Relaxed point defects in Bi4O7 (P-1)

Each is one defect in a periodic cell, named by the atoms that it adds and removes. Nearby atoms may have rearranged, and its site needn't be the most stable one. Unless it was free, the lattice is the bulk crystal's, which may come from another functional.

One interstitial Bi atom (Bi25O42, charge +3), loosely relaxed in r2SCAN:
67
Lattice="5.3261 -4.4527 7.4554 6.6058 -2.3456 -7.4506 8.3731 6.8323 -0.0056" pbc="T T T"
O 10.376 0.359 -6.317
Bi 12.329 1.139 -6.045
O 11.211 2.683 -4.969
Bi 9.172 1.889 -4.583
O 8.739 -1.023 -4.213
O 6.613 0.898 -4.125
O 13.066 0.796 -3.982
Bi 6.719 -1.193 -3.771
O 15.184 3.55 -3.534
O 4.689 -1.304 -3.355
O 11.431 -1.562 -3.283
Bi 10.912 -4.134 -2.894
Bi 12.555 2.665 -2.798
O 17.234 1.891 -2.495
O 10.66 1.674 -2.281
Bi 9.995 -0.613 -1.881
Bi 16.468 -0.322 -1.919
Bi 3.261 -0.592 -1.819
O 7.406 -1.198 -1.738
O 14.109 -1.169 -1.712
O 6.571 1.742 -1.159
O 9.783 -2.691 -1.097
O 11.469 4.044 -1.068
O 11.839 -4.722 -0.991
Bi 7.794 -3.552 -0.986
O 13.434 1.828 -1.004
Bi 9.65 2.853 -0.823
O 18.363 -0.323 -0.424
O 4.751 -0.617 -0.179
O 11.466 -0.56 -0.147
Bi 6.794 -0.005 -0.075
Bi 12.074 -6.562 -0.026
Bi 13.511 -0.029 -0.021
O 15.583 0.443 0.141
O 8.88 0.606 0.141
O 2.164 0.7 0.085
Bi 10.899 -3.215 0.83
O 8.937 -4.198 0.923
O 7.055 -1.857 0.888
O 13.782 -1.914 0.929
Bi 12.616 3.652 0.881
O 8.56 5.15 0.859
O 10.684 2.577 1.047
O 11.342 -5.569 1.647
O 12.931 1.146 1.642
Bi 17.151 0.555 1.727
O 6.205 1.125 1.664
Bi 3.602 0.507 1.768
Bi 10.336 0.456 1.8
O 3.017 -1.774 2.174
O 9.765 -1.85 2.32
Bi 9.451 4.299 2.724
Bi 7.762 -2.686 2.781
O 15.762 1.455 3.195
O 5.154 -3.48 3.296
O 8.864 1.366 3.282
Bi 13.738 1.291 3.563
Bi 6.849 1.041 3.713
O 7.013 -1.014 4.017
O 13.784 -0.779 3.996
O 11.717 1.082 4.333
Bi 10.91 -2.043 4.403
O 9.046 -2.79 5.091
O 14.205 1.404 5.678
Bi 12.342 0.092 6.186
O 10.008 -0.125 6.359
Bi 8.076 -1.185 6.569

One interstitial Bi atom (Bi25O42, charge +5), loosely relaxed in r2SCAN:
67
Lattice="5.3261 -4.4527 7.4554 6.6058 -2.3456 -7.4506 8.3731 6.8323 -0.0056" pbc="T T T"
Bi 12.316 1.168 -6.458
O 10.378 0.152 -6.326
Bi 8.054 -0.051 -6.229
O 6.141 -1.379 -5.751
O 11.334 2.821 -5.05
O 8.636 -1.047 -4.375
Bi 9.439 2.076 -4.419
O 13.249 1.009 -4.132
O 6.555 0.784 -4.038
Bi 13.495 -1.017 -3.689
Bi 6.603 -1.283 -3.637
O 4.561 -1.491 -3.307
O 11.489 -1.403 -3.26
O 15.256 3.507 -3.316
Bi 10.804 -4.381 -2.76
Bi 12.571 2.707 -2.794
O 17.217 1.544 -2.279
O 10.577 1.86 -2.343
Bi 3.236 -0.545 -1.752
Bi 10.006 -0.459 -1.824
Bi 16.772 -0.502 -1.796
O 7.372 -1.149 -1.688
O 14.081 -1.121 -1.661
O 9.077 5.61 -1.712
O 9.627 -2.606 -1.095
O 6.521 1.922 -0.953
O 11.412 4.185 -0.971
O 11.798 -5.133 -0.933
Bi 7.631 -3.445 -0.856
O 13.293 1.843 -0.88
Bi 9.413 3.228 -0.871
O 18.19 -0.603 -0.2
O 11.404 -0.556 -0.082
O 4.774 -0.488 -0.126
O 15.689 0.404 -0.087
Bi 6.834 0.056 -0.023
Bi 8.31 6.594 -0.047
Bi 13.525 -0.01 0.059
O 8.867 0.595 0.134
O 2.023 0.367 0.37
Bi 10.697 -2.897 0.785
O 7.022 -1.87 0.875
Bi 12.517 3.558 0.933
O 8.462 4.77 0.925
O 8.839 -4.031 1.055
O 13.788 -1.736 1.134
O 10.534 2.685 1.054
O 12.863 1.146 1.742
O 6.315 1.193 1.708
Bi 17.14 0.599 1.753
Bi 3.877 0.322 1.927
Bi 10.373 0.61 1.851
O 9.732 -1.697 2.258
O 3.075 -1.877 2.447
Bi 7.819 -2.697 2.762
Bi 9.413 4.177 2.85
O 15.632 1.392 3.164
O 5.184 -3.526 3.496
Bi 13.651 1.225 3.736
O 9.044 1.666 3.688
O 7.329 -0.747 3.904
O 13.73 -0.846 4.098
O 11.578 1.135 4.217
Bi 11.177 -1.897 4.529
O 9.15 -2.66 4.943
Bi 7.994 -1.105 5.966
O 9.911 -0.197 6.193

One interstitial Bi atom (Bi25O42, charge -1), loosely relaxed in r2SCAN:
67
Lattice="5.3261 -4.4527 7.4554 6.6058 -2.3456 -7.4506 8.3731 6.8323 -0.0056" pbc="T T T"
O 10.304 0.225 -6.35
Bi 7.878 -0.062 -6.242
O 6.15 -1.42 -5.663
O 11.239 2.818 -5.236
Bi 9.42 2.008 -4.518
O 8.623 -1.1 -4.331
O 6.546 0.777 -3.979
O 13.449 0.991 -3.751
Bi 13.464 -1.082 -3.743
Bi 6.602 -1.303 -3.597
O 11.435 -1.303 -3.281
O 15.182 3.454 -3.35
O 4.587 -1.461 -3.152
Bi 12.615 2.798 -2.769
Bi 10.913 -4.13 -2.72
O 10.67 1.861 -2.224
O 17.505 1.669 -2.016
Bi 9.898 -0.419 -1.873
O 14.189 -1.339 -1.766
Bi 3.124 -0.518 -1.787
Bi 16.705 -0.546 -1.817
O 7.364 -1.108 -1.669
O 9.141 5.378 -1.749
O 9.628 -2.564 -1.179
O 6.506 1.891 -1.006
O 11.388 4.245 -0.957
Bi 7.718 -3.825 -0.878
O 13.506 2.429 -0.861
Bi 9.42 3.223 -0.895
O 11.981 -4.291 -0.813
O 11.23 -0.632 -0.175
O 4.705 -0.446 -0.198
O 17.978 -0.922 -0.082
Bi 6.767 0.035 -0.005
Bi 13.524 0.064 -0.007
O 8.798 0.581 0.146
O 15.702 0.756 0.085
O 2.046 0.446 0.338
Bi 10.726 -2.716 0.67
Bi 5.602 3.651 0.723
Bi 12.568 3.631 0.844
O 8.492 4.764 0.911
O 8.92 -4 1.023
O 6.831 -1.833 0.961
O 10.561 2.708 1
O 13.72 -1.798 1.148
Bi 17.128 0.592 1.722
O 6.206 1.173 1.689
Bi 10.324 0.609 1.796
O 12.985 1.419 1.769
Bi 3.762 0.369 1.85
O 9.6 -1.58 2.275
O 2.981 -1.798 2.456
Bi 7.78 -2.685 2.731
Bi 9.389 4.159 2.762
O 15.679 1.306 3.222
O 8.865 1.459 3.164
Bi 13.653 1.202 3.745
O 7.066 -0.893 3.909
O 5.381 -3.558 4.048
O 13.695 -0.916 3.982
O 11.637 0.995 4.261
Bi 11.127 -1.884 4.5
O 9.105 -2.721 4.831
Bi 7.902 -1.195 5.974
O 9.947 -0.444 6.201
Bi 13.483 2.155 7.26

One interstitial Bi atom (Bi25O42, charge -3), loosely relaxed in r2SCAN:
67
Lattice="5.3261 -4.4527 7.4554 6.6058 -2.3456 -7.4506 8.3731 6.8323 -0.0056" pbc="T T T"
Bi 12.281 1.507 -6.64
O 10.454 0.296 -6.401
O 11.057 2.778 -5.384
Bi 8.983 1.34 -4.78
O 8.834 -0.925 -4.359
O 13.611 0.925 -4.128
O 6.733 1.031 -4.109
Bi 6.663 -1.243 -3.789
O 11.5 -1.08 -3.307
Bi 10.359 3.803 -3.344
O 4.511 -1.701 -3.067
O 15.147 3.21 -3.149
Bi 10.968 -3.946 -2.771
Bi 13.134 2.579 -2.849
O 9.715 1.993 -2.19
O 17.524 1.832 -2.123
O 8.868 4.984 -2.017
Bi 3.269 -0.479 -1.769
Bi 16.624 -0.529 -1.782
O 7.502 -1.002 -1.693
O 14.156 -1.045 -1.698
Bi 9.975 -0.444 -1.718
O 9.787 -2.567 -1.067
O 6.591 1.855 -0.979
O 11.981 -4.301 -0.912
O 13.392 1.954 -0.871
O 11.07 4.161 -0.894
Bi 7.867 -3.698 -0.826
Bi 9.038 3.093 -0.45
O 4.772 -0.603 -0.248
O 18.13 -0.693 -0.105
O 11.471 -0.479 -0.128
Bi 6.826 0 -0.011
O 15.838 0.886 -0.024
O 2.246 0.745 0.148
Bi 13.635 -0.033 0.228
O 8.875 0.601 0.239
Bi 12.452 3.698 0.728
Bi 11.085 -3.162 0.802
O 13.492 -2.654 0.766
O 6.996 -1.834 1.008
O 8.974 -3.997 1.099
O 10.499 2.665 1.143
O 8.654 5.144 1.234
O 11.249 -5.466 1.419
Bi 17.29 0.675 1.56
O 6.26 1.082 1.693
O 12.84 1.656 1.689
Bi 3.726 0.516 1.799
Bi 10.424 0.48 1.861
O 3.087 -1.815 2.348
O 9.737 -1.626 2.552
Bi 7.841 -2.602 2.867
Bi 9.56 4.085 2.882
O 13.735 -0.741 3.061
O 15.512 1.447 3.08
O 8.933 1.293 3.272
Bi 13.455 1.392 3.637
Bi 6.925 1.171 3.744
O 6.953 -0.928 4.023
O 5.363 -3.46 4.133
O 11.508 1.057 4.157
Bi 11.106 -1.839 4.542
O 9.317 -2.931 4.976
O 9.882 -0.307 6.391
Bi 7.836 -1.467 6.59
Bi 5.397 -4.422 7.297

One interstitial O atom (Bi24O43, charge +2), loosely relaxed in r2SCAN:
67
Lattice="5.3261 -4.4527 7.4554 6.6058 -2.3456 -7.4506 8.3731 6.8323 -0.0056" pbc="T T T"
O 10.344 0.26 -6.458
O 6.664 -0.985 -5.82
O 11.262 2.844 -5.236
Bi 9.082 1.802 -4.611
O 13.131 4.588 -4.171
O 13.172 0.871 -4.105
Bi 6.623 -1.113 -3.704
O 7.303 -3.157 -3.455
O 8.739 -0.567 -3.497
O 8.604 3.53 -3.353
O 11.386 -1.348 -3.189
O 5.163 0.155 -2.908
Bi 12.341 2.499 -2.928
O 17.32 1.721 -2.466
O 10.403 1.519 -2.29
Bi 16.711 -0.591 -1.865
Bi 3.237 -0.463 -1.804
Bi 10.025 -0.547 -1.779
O 14.195 -1.105 -1.742
O 6.868 -1.474 -1.598
Bi 7.737 -3.569 -1.219
O 9.656 -2.561 -1.175
O 13.407 1.831 -1.095
O 11.336 4.079 -1.077
O 11.7 -4.963 -1.006
Bi 14.467 -3.536 -0.9
O 6.511 1.787 -0.853
Bi 9.323 3.341 -0.932
O 11.477 -0.485 -0.227
Bi 13.555 0.018 -0.054
O 8.845 0.245 -0.102
O 4.576 -0.522 0.001
O 18.23 -0.393 0.049
Bi 6.706 -0.114 0.003
Bi 0.039 0.015 -0.016
O 2.128 0.46 -0.009
O 15.635 0.472 0.129
Bi 5.683 3.532 0.845
Bi 12.474 3.562 0.824
O 8.691 4.952 0.87
Bi 11.009 -3.264 1.022
O 6.935 -1.935 1.003
O 13.681 -1.798 0.957
O 10.495 2.618 1.043
O 9.137 -4.395 1.217
O 12.896 1.102 1.645
Bi 17.038 0.438 1.742
Bi 3.565 0.498 1.723
O 6.052 0.989 1.729
Bi 10.389 0.517 1.834
O 3.074 -1.874 2.239
O 9.787 -1.904 2.413
Bi 7.758 -2.684 2.848
Bi 9.488 4.174 2.788
O 12.234 -3.277 3.008
O 15.676 1.296 3.141
O 8.871 1.386 3.262
O 13.541 3.217 3.442
Bi 6.83 1.149 3.71
Bi 13.614 1.127 3.672
O 6.953 -0.929 3.991
O 11.547 0.912 4.015
Bi 4.314 -1.911 4.544
Bi 10.926 -2.154 4.582
O 8.786 -2.634 5.226
O 14.198 1.196 5.731
O 9.882 -0.301 6.455

One interstitial O atom (Bi24O43, charge +4), loosely relaxed in r2SCAN:
67
Lattice="5.3261 -4.4527 7.4554 6.6058 -2.3456 -7.4506 8.3731 6.8323 -0.0056" pbc="T T T"
Bi 12.358 1.254 -6.509
O 10.396 0.343 -6.444
O 6.219 -1.172 -5.772
O 11.407 2.692 -5.102
Bi 9.271 2.035 -4.658
O 6.491 0.934 -4.115
O 13.287 0.922 -4.042
O 8.893 -0.727 -3.847
Bi 6.757 -1.134 -3.706
Bi 13.511 -1.128 -3.63
O 6.987 -3.193 -3.481
O 11.395 -1.342 -3.322
O 4.739 -1.446 -3.12
Bi 12.48 2.516 -2.783
O 10.512 1.528 -2.391
O 17.327 1.52 -2.425
Bi 10.037 -0.517 -1.865
Bi 3.318 -0.532 -1.815
Bi 16.877 -0.518 -1.839
O 7.373 -1.117 -1.69
O 13.814 -1.255 -1.562
O 9.731 -2.537 -1.203
O 11.278 4.297 -1.113
O 11.758 -4.963 -1.009
Bi 14.435 -3.397 -0.924
O 13.319 1.823 -0.877
O 6.525 1.899 -0.95
Bi 9.252 3.462 -0.857
Bi 7.744 -3.347 -0.839
O 15.71 0.36 -0.28
O 8.912 0.46 -0.182
O 18.236 -0.467 -0.143
O 4.705 -0.43 -0.123
O 11.381 -0.423 -0.124
O 2.167 0.338 -0.083
Bi 6.798 0.043 -0.039
Bi 13.548 -0.006 0.14
O 13.561 -2.058 0.838
O 7.102 -1.853 0.855
O 8.614 4.937 0.878
O 8.889 -4.078 0.995
Bi 10.943 -3.266 1.036
O 10.429 2.751 1.018
Bi 12.449 3.542 1.016
Bi 16.931 0.494 1.721
Bi 10.324 0.582 1.67
O 6.297 1.096 1.744
O 12.524 1.173 1.714
Bi 3.643 0.608 1.765
O 14.743 0.053 2.05
O 3.047 -1.799 2.375
O 9.878 -1.791 2.367
Bi 7.896 -2.628 2.86
Bi 9.42 4.22 2.855
O 13.433 3.189 3.311
Bi 13.665 1.097 3.666
O 9.019 1.64 3.816
O 15.847 1.625 3.842
O 7.208 -0.853 4.016
O 13.482 -0.99 4.169
O 11.555 0.929 4.217
Bi 4.257 -1.976 4.555
Bi 11.084 -1.832 4.579
O 9.067 -2.974 5.024
O 14.09 1.13 5.766
O 9.841 -0.153 6.387
Bi 5.346 -4.45 7.409

One interstitial O atom (Bi24O43, charge -2), loosely relaxed in r2SCAN:
67
Lattice="5.3261 -4.4527 7.4554 6.6058 -2.3456 -7.4506 8.3731 6.8323 -0.0056" pbc="T T T"
O 10.411 0.269 -6.492
O 5.991 -1.203 -5.76
O 11.413 2.535 -5.12
Bi 9.257 2.074 -4.689
O 8.719 -0.958 -4.155
O 6.511 0.936 -4.043
O 13.419 0.93 -3.924
Bi 6.688 -1.164 -3.731
Bi 13.482 -1.159 -3.687
O 15.243 3.574 -3.47
O 11.448 -1.297 -3.273
O 4.681 -1.369 -3.229
O 8.284 3.483 -3.13
Bi 10.923 -4.215 -2.878
Bi 12.53 2.609 -2.817
O 10.517 1.84 -2.336
O 17.329 1.817 -2.324
Bi 16.786 -0.514 -1.856
Bi 3.219 -0.508 -1.791
Bi 9.991 -0.5 -1.793
O 7.372 -1.095 -1.706
O 14.167 -1.129 -1.652
O 11.711 -4.933 -0.967
O 9.788 -2.633 -1.012
O 6.517 1.853 -0.98
Bi 9.374 3.265 -0.968
O 11.357 4.17 -1.036
Bi 7.84 -3.629 -0.904
Bi 14.563 -3.557 -0.902
O 13.285 1.869 -0.921
O 11.515 -0.457 -0.157
O 18.254 -0.521 -0.185
O 4.732 -0.497 -0.128
O 15.643 0.733 -0.078
Bi 6.776 -0.001 0.007
Bi 20.285 0.026 -0.001
Bi 13.602 -0.011 0.117
O 2.02 0.551 0.217
O 8.816 0.561 0.154
O 13.553 -2.136 0.748
Bi 10.9 -3.25 0.929
O 7.026 -1.866 0.947
Bi 5.777 3.543 0.874
Bi 12.478 3.564 0.91
O 8.906 -4.169 1.017
O 8.573 4.969 0.985
O 10.492 2.703 1.055
O 12.809 1.344 1.638
O 6.223 1.162 1.712
Bi 16.878 0.516 1.79
Bi 3.556 0.55 1.817
Bi 10.359 0.567 1.776
O 14.67 -0.275 2.099
O 3.01 -1.792 2.346
O 9.816 -1.795 2.308
Bi 9.416 4.212 2.835
Bi 7.836 -2.604 2.86
O 8.898 1.312 3.3
O 5.103 -3.558 3.449
O 15.744 1.647 3.438
Bi 13.694 1.12 3.644
O 6.973 -0.913 4.008
O 11.646 1.018 4.109
Bi 11.076 -1.832 4.579
O 9.095 -2.684 5.065
O 14.294 1.234 5.761
O 9.926 -0.254 6.48

One interstitial O atom (Bi24O43, charge -4), loosely relaxed in r2SCAN:
67
Lattice="5.3261 -4.4527 7.4554 6.6058 -2.3456 -7.4506 8.3731 6.8323 -0.0056" pbc="T T T"
O 10.436 0.268 -6.462
O 5.937 -1.284 -5.735
O 11.446 2.524 -5.18
Bi 9.291 2.05 -4.754
O 8.689 -0.957 -4.189
O 6.512 0.942 -4.049
Bi 6.664 -1.152 -3.743
Bi 13.483 -1.205 -3.659
O 13.53 0.9 -3.545
O 15.19 3.572 -3.463
O 4.679 -1.389 -3.167
O 11.436 -1.287 -3.24
O 8.379 3.498 -3.143
Bi 10.923 -4.208 -2.877
Bi 12.559 2.718 -2.762
O 17.33 1.73 -2.366
O 10.638 1.792 -2.118
Bi 16.779 -0.55 -1.876
Bi 3.181 -0.468 -1.806
Bi 9.928 -0.523 -1.765
O 14.272 -1.446 -1.718
O 7.351 -1.021 -1.729
O 9.744 -2.704 -1.121
O 11.333 4.239 -1.06
O 6.463 1.858 -0.982
Bi 9.396 3.257 -0.958
O 11.729 -4.913 -0.944
Bi 7.791 -3.781 -0.889
Bi 14.519 -3.567 -0.846
O 13.448 2.354 -0.841
O 18.267 -0.562 -0.222
O 15.777 0.812 -0.161
O 4.703 -0.466 -0.13
O 11.275 -0.767 -0.044
Bi 6.748 0.009 0.012
Bi 13.594 0.04 0.044
Bi 20.284 0.038 0.002
O 8.775 0.611 0.166
O 2.025 0.528 0.255
Bi 10.906 -3.012 0.807
O 13.513 -2.394 0.8
Bi 5.794 3.545 0.811
O 6.993 -1.873 0.909
Bi 12.531 3.594 0.866
O 8.89 -4.109 1.04
O 10.519 2.746 1.01
O 8.572 4.98 0.988
Bi 16.909 0.528 1.728
O 6.237 1.202 1.725
O 12.831 1.477 1.678
Bi 10.354 0.594 1.76
Bi 3.554 0.536 1.853
O 14.667 -0.309 2.016
O 9.776 -1.702 2.305
O 2.955 -1.703 2.455
Bi 7.824 -2.636 2.821
Bi 9.407 4.233 2.853
O 8.877 1.312 3.227
O 15.769 1.581 3.432
O 5.198 -3.552 3.545
Bi 13.706 1.118 3.621
O 6.82 -0.967 3.839
O 11.659 0.98 4.114
Bi 11.06 -1.844 4.545
O 9.117 -2.702 4.946
O 14.294 1.273 5.757
O 9.95 -0.308 6.495

One interstitial O atom (Bi24O43, charge -3, atomic moments summing to 0.9 μB), loosely relaxed in r2SCAN:
67
Lattice="5.3261 -4.4527 7.4554 6.6058 -2.3456 -7.4506 8.3731 6.8323 -0.0056" pbc="T T T"
O 10.429 0.25 -6.49
O 5.977 -1.212 -5.759
O 11.414 2.519 -5.173
Bi 9.269 2.044 -4.705
O 8.703 -0.959 -4.187
O 6.507 0.945 -4.062
O 13.455 0.926 -3.785
Bi 6.68 -1.157 -3.739
Bi 13.478 -1.175 -3.682
O 15.211 3.573 -3.474
O 11.437 -1.288 -3.27
O 4.685 -1.37 -3.204
O 8.297 3.486 -3.133
Bi 10.931 -4.205 -2.879
Bi 12.532 2.664 -2.798
O 10.554 1.829 -2.259
O 17.336 1.786 -2.335
Bi 16.786 -0.523 -1.859
Bi 3.208 -0.481 -1.8
Bi 9.964 -0.513 -1.78
O 14.193 -1.276 -1.679
O 7.366 -1.053 -1.725
O 11.348 4.199 -1.054
O 11.722 -4.917 -0.954
O 9.777 -2.661 -1.041
O 6.501 1.851 -0.992
Bi 9.378 3.261 -0.97
Bi 7.836 -3.717 -0.876
Bi 14.535 -3.547 -0.858
O 13.309 2.065 -0.881
O 18.265 -0.533 -0.202
O 11.424 -0.57 -0.123
O 4.719 -0.479 -0.135
O 15.727 0.817 -0.106
Bi 6.765 0 0.003
Bi 20.289 0.036 0
Bi 13.595 0.002 0.1
O 2.026 0.541 0.227
O 8.801 0.576 0.16
O 13.54 -2.306 0.791
Bi 5.784 3.543 0.843
Bi 10.919 -3.176 0.898
O 7.013 -1.868 0.93
Bi 12.494 3.559 0.874
O 8.922 -4.147 1.041
O 10.498 2.717 1.022
O 8.571 4.984 0.994
O 6.226 1.176 1.711
O 12.809 1.411 1.68
Bi 3.561 0.535 1.828
Bi 16.89 0.518 1.774
Bi 10.357 0.576 1.771
O 14.678 -0.297 2.093
O 9.807 -1.749 2.294
O 2.994 -1.771 2.39
Bi 7.836 -2.615 2.849
Bi 9.413 4.225 2.843
O 8.887 1.311 3.269
O 15.755 1.63 3.429
O 5.159 -3.552 3.517
Bi 13.698 1.12 3.644
O 6.897 -0.936 3.926
O 11.649 1.012 4.13
Bi 11.07 -1.834 4.562
O 9.108 -2.699 4.995
O 14.297 1.245 5.764
O 9.928 -0.267 6.498

Bi in place of one O atom (Bi25O41, charge +1), loosely relaxed in r2SCAN:
66
Lattice="5.3261 -4.4527 7.4554 6.6058 -2.3456 -7.4506 8.3731 6.8323 -0.0056" pbc="T T T"
O 10.403 0.381 -6.219
O 6.122 -1.157 -5.879
Bi 12.334 1.174 -5.945
O 11.207 2.73 -4.875
Bi 9.174 1.913 -4.442
O 8.775 -1.112 -4.145
O 6.627 0.862 -4.119
O 13.058 0.834 -3.906
Bi 6.737 -1.236 -3.808
O 15.093 3.521 -3.628
O 4.705 -1.269 -3.318
O 11.423 -1.476 -3.221
Bi 10.919 -4.004 -2.9
Bi 12.524 2.704 -2.692
O 17.299 1.918 -2.339
O 10.654 1.691 -2.224
Bi 16.435 -0.2 -1.911
Bi 3.301 -0.566 -1.813
Bi 9.963 -0.546 -1.814
O 7.389 -1.162 -1.75
O 14.031 -1.161 -1.62
O 6.541 1.78 -1.123
O 11.358 4.088 -1.071
O 11.903 -4.495 -1.025
O 9.755 -2.595 -1.006
Bi 7.821 -3.55 -0.914
O 13.374 1.84 -0.894
Bi 14.629 -3.624 -0.786
Bi 9.539 2.908 -0.792
O 18.169 -0.339 -0.467
O 4.761 -0.598 -0.214
O 11.451 -0.536 -0.068
Bi 6.8 0.023 -0.061
Bi 13.502 -0.013 0.106
O 2.279 0.887 0.094
O 15.554 0.504 0.226
O 8.87 0.579 0.179
Bi 10.958 -3.219 0.802
O 8.538 4.88 0.767
O 8.986 -4.199 0.906
O 7.045 -1.839 0.891
Bi 12.592 3.643 0.982
O 13.749 -1.889 1.059
O 10.66 2.57 1.082
O 6.21 1.135 1.709
Bi 3.609 0.526 1.772
Bi 17.164 0.565 1.756
O 12.946 1.151 1.807
Bi 10.351 0.48 1.887
O 2.905 -1.735 2.089
O 9.767 -1.865 2.371
Bi 9.379 4.247 2.632
Bi 7.696 -2.677 2.798
O 15.83 1.578 3.109
O 5.138 -3.247 3.189
O 8.79 1.415 3.235
Bi 6.835 1.063 3.791
Bi 13.784 1.394 3.751
O 6.991 -0.997 4.071
O 13.842 -0.849 4.175
O 11.429 1.038 4.339
Bi 10.89 -2.073 4.361
O 9.03 -2.804 5.109
Bi 12.069 0.08 6.181
O 9.937 -0.148 6.414
Bi 5.525 -4.218 7.267

Bi in place of one O atom (Bi25O41, charge +3), loosely relaxed in r2SCAN:
66
Lattice="5.3261 -4.4527 7.4554 6.6058 -2.3456 -7.4506 8.3731 6.8323 -0.0056" pbc="T T T"
O 10.329 0.446 -6.104
Bi 12.312 1.115 -5.916
O 11.223 2.741 -4.91
Bi 9.206 1.909 -4.545
O 8.752 -0.983 -4.175
O 6.566 0.875 -4.144
O 13.043 0.801 -3.898
Bi 6.716 -1.213 -3.822
O 15.138 3.545 -3.619
O 4.675 -1.281 -3.344
O 11.432 -1.559 -3.232
Bi 10.897 -4.034 -2.806
Bi 12.525 2.695 -2.75
O 10.638 1.695 -2.279
O 17.286 1.902 -2.276
Bi 9.961 -0.579 -1.862
O 7.385 -1.158 -1.76
Bi 3.286 -0.563 -1.832
Bi 16.45 -0.217 -1.841
O 14.061 -1.164 -1.659
O 9.761 -2.637 -1.055
O 6.533 1.774 -1.134
O 11.395 4.075 -1.038
O 11.978 -4.392 -0.945
Bi 7.798 -3.541 -0.915
O 13.339 1.87 -0.913
Bi 9.548 2.858 -0.815
O 18.119 -0.375 -0.321
O 4.743 -0.656 -0.219
O 11.428 -0.546 -0.11
Bi 6.77 0.005 -0.076
Bi 13.465 -0.014 0.014
O 8.856 0.586 0.146
O 2.257 0.908 0.088
O 15.529 0.507 0.184
Bi 10.944 -3.203 0.84
Bi 12.53 3.7 0.837
O 8.586 4.976 0.76
O 8.946 -4.179 0.937
O 7.018 -1.815 0.93
O 13.714 -1.856 1.026
O 10.646 2.574 1.043
O 11.409 -5.617 1.546
Bi 17.186 0.566 1.718
O 6.177 1.119 1.696
O 12.889 1.143 1.706
Bi 3.568 0.535 1.788
Bi 10.28 0.455 1.816
O 2.949 -1.751 2.134
O 9.714 -1.805 2.382
Bi 9.388 4.269 2.622
Bi 7.73 -2.674 2.801
O 8.804 1.383 3.229
O 15.761 1.481 3.257
O 5.256 -3.473 3.589
Bi 13.726 1.292 3.554
Bi 6.841 1.028 3.761
O 7.064 -1.023 4.134
O 13.942 -0.666 4.252
Bi 10.886 -2.04 4.378
O 11.8 1.18 4.483
O 9.045 -2.821 5.09
O 9.986 -0.187 6.264
Bi 12.154 0.055 6.343
Bi 7.966 -1.264 6.548
Bi 5.537 -4.18 7.234

Bi in place of one O atom (Bi25O41, charge +5), loosely relaxed in r2SCAN:
66
Lattice="5.3261 -4.4527 7.4554 6.6058 -2.3456 -7.4506 8.3731 6.8323 -0.0056" pbc="T T T"
O 10.413 0.507 -6.318
Bi 10.083 -1.65 -5.564
O 11.705 2.723 -5.336
Bi 9.727 2.237 -4.799
Bi 16.092 1.943 -4.524
O 8.572 -0.557 -4.188
O 13.51 0.943 -3.945
O 6.273 1.118 -3.85
Bi 6.601 -1.119 -3.794
O 7.007 -3.13 -3.432
O 4.606 -1.331 -3.358
O 11.489 -1.451 -3.279
Bi 10.886 -4.115 -2.848
Bi 12.635 2.635 -2.841
O 10.712 1.774 -2.53
Bi 7.844 1.536 -2.437
O 17.256 1.825 -2.351
Bi 10.194 -0.499 -1.892
O 7.291 -0.652 -1.788
O 14.227 -1.027 -1.731
Bi 16.647 -0.473 -1.725
Bi 3.266 -0.427 -1.739
O 9.788 -2.631 -1.135
O 6.198 1.845 -1.093
Bi 7.807 -3.627 -0.974
O 11.717 -4.732 -0.905
O 13.397 2.014 -0.874
O 11.479 4.303 -0.875
Bi 14.419 -3.511 -0.73
Bi 9.503 3.653 -0.634
O 11.549 -0.5 -0.205
O 18.342 -0.427 -0.176
Bi 11.989 -6.634 -0.07
O 4.605 -0.446 -0.012
Bi 13.573 0.121 -0.033
O 15.714 0.583 -0.048
Bi 6.628 0.003 0.124
O 2.078 0.756 0.119
O 8.611 0.794 0.121
Bi 5.876 3.549 0.709
Bi 10.826 -3.131 0.821
O 8.905 -4.103 0.925
O 6.847 -1.911 0.879
O 13.907 -1.714 0.874
O 8.831 5.12 0.89
Bi 12.562 3.694 1.004
O 10.536 2.782 1.106
O 11.307 -5.564 1.642
Bi 10.207 0.609 1.598
Bi 17.273 0.57 1.696
O 12.9 1.182 1.711
O 6.102 1.263 1.704
O 9.538 -1.718 2.233
O 3.078 -1.696 2.404
Bi 7.633 -2.609 2.771
O 15.353 0.101 3.097
O 9.002 1.21 3.35
O 13.333 3.121 3.606
Bi 13.657 1.073 3.703
Bi 6.929 1.204 3.699
O 6.878 -0.903 3.835
Bi 10.399 -1.516 4.403
O 12.631 -0.572 4.399
O 8.699 -2.596 5.138
O 14.454 1.355 5.708
O 9.851 -0.248 6.466
